Relaxed structures: P4/mmm MnIr(101) on Fdd2 PdF4(010)

1 cell of MnIr(101) on 1 of PdF4(010), with [11-1] along [101]; the film is strained by +2.4% and +0.8% in the plane and −1.7% along its normal. The learned potential PET-MAD placed the film on the substrate, for up to three pairs of terminations. DFT then relaxed up to 6 Å on each side of the interface, with the rest of the substrate held and the rest of the film rigid, and the same atoms of each slab alone.

The interface (40 F, 12 Ir, 12 Mn and 10 Pd atoms), relaxed in r2SCAN+rVV10:
74
Lattice="5.3388 0 0 2.4163 4.7607 0 0 0 50.4" pbc="T T F"
F 4.851 2.57 7.102
F 2.285 2.543 7.732
Pd 3.862 2.267 8.632
F 4.055 4.003 9.209
F 5.56 1.687 9.532
F 2.851 1.696 10.245
F 6.78 4.046 10.16
Pd 6.52 2.438 11.035
F 4.938 3.014 11.794
F 1.03 0.63 11.902
F 3.743 0.602 12.586
F 2.234 3.018 12.563
Pd 5.295 0.071 13.419
F 5.537 1.707 14.252
F 4.052 4.124 14.265
F 2.867 1.707 14.945
F 6.721 4.124 14.932
Pd 2.626 0.071 15.778
F 1.058 0.596 16.611
F 4.913 3.014 16.624
F 3.705 0.634 17.291
F 2.266 2.976 17.304
Pd 3.834 2.451 18.137
F 5.513 1.744 18.984
F 4.075 4.087 18.971
F 2.844 1.744 19.65
F 6.745 4.087 19.663
Pd 6.504 2.451 20.497
F 1.036 0.634 21.343
F 4.935 2.976 21.33
F 3.727 0.596 22.023
F 2.244 3.014 22.01
Pd 5.295 0.071 22.856
F 5.537 1.707 23.689
F 4.052 4.124 23.702
F 2.867 1.707 24.382
F 6.721 4.124 24.369
Pd 2.626 0.071 25.215
F 1.065 0.612 26.041
F 4.921 3.037 26.103
F 3.681 0.658 26.745
F 2.19 3.02 26.707
Pd 3.752 2.483 27.556
F 3.913 4.121 28.405
F 5.349 1.886 28.585
F 2.591 1.816 28.958
Pd 6.548 2.98 29.739
F 2.548 4.08 30.703
F 5.256 4.154 30.655
F 4.145 1.723 30.888
Mn 4.013 1.841 32.634
Mn 2.547 4.224 32.577
Ir 1.335 1.851 32.736
Ir 5.184 4.213 32.727
Mn 2.595 0.976 34.771
Ir 5.257 0.973 34.784
Ir 3.793 3.356 34.788
Mn 6.47 3.367 34.781
Mn 1.144 0.092 36.946
Ir 3.818 0.096 36.939
Ir 2.354 2.477 36.947
Mn 5.02 2.472 36.944
Ir 0.909 1.589 39.102
Mn 3.578 1.589 39.102
Mn 2.117 3.97 39.102
Ir 4.786 3.97 39.102
Mn 2.163 0.721 41.239
Ir 4.832 0.721 41.239
Ir 3.371 3.101 41.239
Mn 6.04 3.101 41.239
Ir 1.955 2.232 43.375
Mn 4.625 2.232 43.375
Mn 3.163 4.612 43.375
Ir 5.833 4.612 43.375

The slab of Fdd2 PdF4(010) alone (40 F and 10 Pd atoms), relaxed in r2SCAN+rVV10:
50
Lattice="5.3388 0 0 2.4163 4.7607 0 0 0 38.4" pbc="T T F"
F 4.851 2.57 6.989
F 2.285 2.543 7.619
Pd 3.862 2.267 8.519
F 4.055 4.003 9.096
F 5.56 1.687 9.419
F 6.78 4.046 10.047
F 2.851 1.696 10.132
Pd 6.52 2.438 10.922
F 4.938 3.014 11.681
F 1.03 0.63 11.789
F 3.743 0.602 12.474
F 2.234 3.018 12.45
Pd 5.295 0.071 13.306
F 5.537 1.707 14.139
F 4.052 4.124 14.152
F 2.867 1.707 14.832
F 6.721 4.124 14.819
Pd 2.626 0.071 15.665
F 1.058 0.596 16.499
F 4.913 3.014 16.512
F 3.705 0.634 17.178
F 2.266 2.976 17.191
Pd 3.834 2.451 18.025
F 5.513 1.744 18.871
F 4.075 4.087 18.858
F 2.844 1.744 19.538
F 6.745 4.087 19.551
Pd 6.504 2.451 20.384
F 1.036 0.634 21.23
F 4.935 2.976 21.217
F 3.727 0.596 21.91
F 2.244 3.014 21.897
Pd 5.295 0.071 22.743
F 5.537 1.707 23.577
F 4.052 4.124 23.59
F 2.867 1.707 24.269
F 6.721 4.124 24.256
Pd 2.626 0.071 25.103
F 1.068 0.595 25.938
F 4.893 3.021 25.952
F 3.693 0.637 26.619
F 2.255 3.012 26.731
Pd 3.849 2.439 27.48
F 5.527 1.724 28.262
F 4.115 4.048 28.361
F 2.896 1.695 28.992
F 6.768 4.017 29.292
Pd 1.199 2.295 29.872
F 4.965 2.618 30.77
F 2.183 2.595 31.403

The strained slab of P4/mmm MnIr(101) alone (12 Ir and 12 Mn atoms), relaxed in r2SCAN+rVV10:
24
Lattice="5.3388 0 0 2.4163 4.7607 0 0 0 24" pbc="T T F"
Mn 4.023 1.939 6.548
Mn 2.562 4.319 6.548
Ir 1.353 1.938 6.672
Ir 5.23 4.319 6.672
Mn 2.609 1.071 8.754
Ir 5.272 1.067 8.769
Ir 3.81 3.447 8.769
Mn 6.487 3.451 8.754
Mn 1.162 0.183 10.909
Ir 3.832 0.183 10.915
Ir 2.371 2.563 10.915
Mn 5.04 2.563 10.909
Ir 0.91 1.667 13.068
Mn 3.58 1.667 13.068
Mn 2.118 4.047 13.068
Ir 4.788 4.047 13.068
Mn 2.164 0.798 15.205
Ir 4.834 0.798 15.205
Ir 3.372 3.178 15.205
Mn 6.042 3.178 15.205
Ir 1.957 2.309 17.341
Mn 4.626 2.309 17.341
Mn 3.165 4.689 17.341
Ir 5.834 4.689 17.341
